Relaxed structures: In0.625Al0.375As/In0.1875Ga0.8125As0.1875Sb0.8125 on InP(001)

Each layer is strained to the substrate's lattice, and an alloy is one quasirandom cell.

A superlattice of the two layers (Al7As28Ga19In22Sb20), relaxed in r2SCAN:
96
Lattice="8.3226 0 0 0 8.3226 0 0 0 36.8081" pbc="T T T"
In 0.032 0.117 0.702
In 0.033 4.061 0.677
In 4.127 0.014 0.764
Al 4.12 4.132 0.79
As 6.158 4.141 2.127
As 2.158 4.115 2.228
As 2.061 0.038 2.341
As 6.259 0.017 2.25
In 6.228 6.203 3.738
In 6.2 2.117 3.776
In 2.093 6.206 3.811
In 2.119 2.112 3.897
As 8.278 2.192 5.341
As 8.29 6.13 5.321
As 4.194 6.241 5.392
As 4.207 2.082 5.457
Al 4.201 4.176 6.752
Al 8.273 4.166 6.762
Al 4.204 8.309 6.757
In 8.263 8.318 6.764
As 2.08 4.167 7.996
As 2.184 8.32 8.108
As 6.232 4.169 8.186
As 6.119 8.32 8.299
In 2.119 2.119 9.607
Al 6.207 2.115 9.602
In 2.117 6.206 9.613
Al 6.208 6.213 9.603
As 8.219 2.086 10.991
As 8.217 6.241 10.985
As 4.271 2.191 11.105
As 4.274 6.136 11.101
Al 4.208 4.167 12.549
In 4.211 0 12.555
In 8.266 4.17 12.565
In 8.271 8.319 12.552
As 2.192 4.187 13.928
As 2.08 8.307 14.048
As 6.116 4.169 14.066
As 6.243 8.322 14.176
In 2.115 2.125 15.52
In 2.14 6.207 15.594
In 6.206 2.118 15.675
In 6.188 6.212 15.69
As 0.057 2.201 17.106
As 0.034 6.126 17.131
As 4.098 2.07 17.213
As 4.129 6.261 17.311
In 0.07 0.009 18.533
Ga 4.126 4.119 18.575
Ga 0.05 4.154 18.573
Ga 4.103 0.054 18.651
Sb 6.246 4.072 20.062
Sb 6.199 0.133 20.167
Sb 2.094 4.145 20.201
Sb 2.13 0.015 20.37
In 6.175 6.231 21.726
Ga 6.309 2.14 21.808
Ga 2.142 6.175 21.824
Ga 2.011 2.149 21.886
As 8.292 2.21 23.267
Sb 0.049 6.126 23.333
Sb 4.191 2.117 23.367
Sb 4.112 6.219 23.527
In 0.008 0.109 24.801
Ga 8.251 4.063 24.909
Ga 4.153 0.063 24.968
Ga 4.268 4.104 25.04
Sb 2.07 4.104 26.448
As 6.283 4.105 26.438
Sb 6.208 0.018 26.541
Sb 2.115 0.046 26.563
Ga 6.233 6.096 27.902
Ga 6.3 2.192 28.01
Ga 2.116 6.198 27.993
Ga 2.004 2.121 28.109
As 8.3 2.177 29.452
Sb 8.31 6.138 29.461
Sb 4.165 2.125 29.556
Sb 4.197 6.195 29.584
In 8.306 0.093 31.013
Ga 0.018 4.052 31.009
Ga 4.171 0.032 31.097
Ga 4.15 4.127 31.186
Sb 6.3 4.043 32.621
Sb 2.142 0.021 32.735
Sb 6.173 0.127 32.726
Sb 2.03 4.11 32.685
Ga 2.087 6.212 34.223
Ga 2.018 2.083 34.343
In 6.217 6.213 34.274
Ga 6.31 2.122 34.382
As 0.014 2.077 35.769
Sb 4.151 2.175 35.869
Sb 4.045 6.134 35.933
Sb 0.101 6.258 35.86
